Trigonal BaTiNb2O8 from first principles

This crystal was modelled from BaTiV2O8 (P-3m1; itself a constructed crystal) by replacing V by Nb.

Method
Structure relaxed by HSE06 in our DFT code. Also run on that structure: MS0 (VASP). Relaxed separately: r2SCAN (our DFT code) and the machine-learned potential PET-OMAD-S.

Computing times, on virtual CPUs of a shared Intel Xeon server
Method | k-points | One run
HSE06 (our DFT code) | 3×3×2 | 2.1 min on 1 CPU
r2SCAN (our DFT code) | 5×5×4 | 1.7 min on 1 CPU
MS0 (VASP) | 5×5×4 | not given
r2SCAN+rVV10 (our DFT code) | 5×5×4 | 84 s on 1 CPU
DD-r2SCANH (our DFT code) | 3×3×2 | 3.2 min on 1 CPU
HSE06+BSE (VASP) | 5×5×3 | not given
PET-OMAD-S | n/a | under 1 s on 1 CPU
One run is the wall time to compute the 12-atom cell from scratch, at fixed geometry with those k-points, plus any analysis of its bands, orbitals and charges, which differs between methods. One run of DD-r2SCANH (our DFT code) leaves out the run for its permittivity. Semilocal runs correct the energies, forces and stresses of HSE06 (our DFT code) for a coarse k-mesh, and a single run's time leaves them out. The time of a method with +BSE in its name includes its semilocal bands and screening, but not the run whose gap it borrows.

MS0 is the first meta-GGA “made simple”. MS0 typically makes a semiconductor's gap 0.6 eV too narrow. The HSE06 k-mesh is coarse, which can put its gap about 0.05 eV off.

Structure
data_BaTiNb2O8
_symmetry_space_group_name_H-M 'P-3m1'
_symmetry_Int_Tables_number 164
_cell_length_a 5.765
_cell_length_b 5.765
_cell_length_c 7.075
_cell_angle_alpha 90
_cell_angle_beta 90
_cell_angle_gamma 120
loop_
_atom_site_label
_atom_site_fract_x
_atom_site_fract_y
_atom_site_fract_z
O1 0.3333 0.6667 0.0118
O2 0.1543 0.3087 0.3335
Ti1 0 0 0.5
Nb1 0.3333 0.6667 0.2608
Ba1 0 0 0

Ba has 6 O at 2.82 Å; Ti has 6 O at 1.94 Å; Nb has 4 O at 1.76 to 1.86 Å.

Properties
Band gap (eV): HSE06 gives 4.60, r2SCAN gives 3.38, MS0 gives 3.54
Formation energy (eV/atom): HSE06 gives −2.936, r2SCAN gives −3.053
Volume per atom (Å³): HSE06 gives 16.97, r2SCAN gives 16.97, PET-OMAD-S gives 16.79
Bulk modulus (GPa): PET-OMAD-S gives 70
Harmonic-mean electron mass (m_e): r2SCAN gives 1.247, MS0 gives 1.175
Shear modulus (GPa): PET-OMAD-S gives 25

In HSE06 the gap is direct. The hybrid DD-r2SCANH in our DFT code disagrees on the band gap, giving 5.78 eV. Excitons were added by the Bethe-Salpeter equation (HSE06+BSE, in VASP), on r2SCAN bands moved rigidly to the gap of HSE06. In tests, such excitons' binding energies lay 10 to 90% above those of published calculations. The ions are held still. In a polar crystal their screening weakens the real binding, at times severalfold if it is well under 1 eV. The equation's k-mesh and limited bands can put its refractive index 5% off, or 10% near the absorption edge. HSE06's gap is often 1 to 3 eV too narrow in a wide-gap crystal, and about 1 eV in a thin film, which puts the excitons too low by as much, and an index up to 15% too high. In HSE06+BSE, the lowest direct exciton's binding energy is 0.94 eV and the mean refractive index at 589 nm is 2.09. The binding energy counts from the smallest direct gap, and that exciton is dark or weak.

Stability
At 0 K, HSE06 finds a vibration that is very soft or unstable.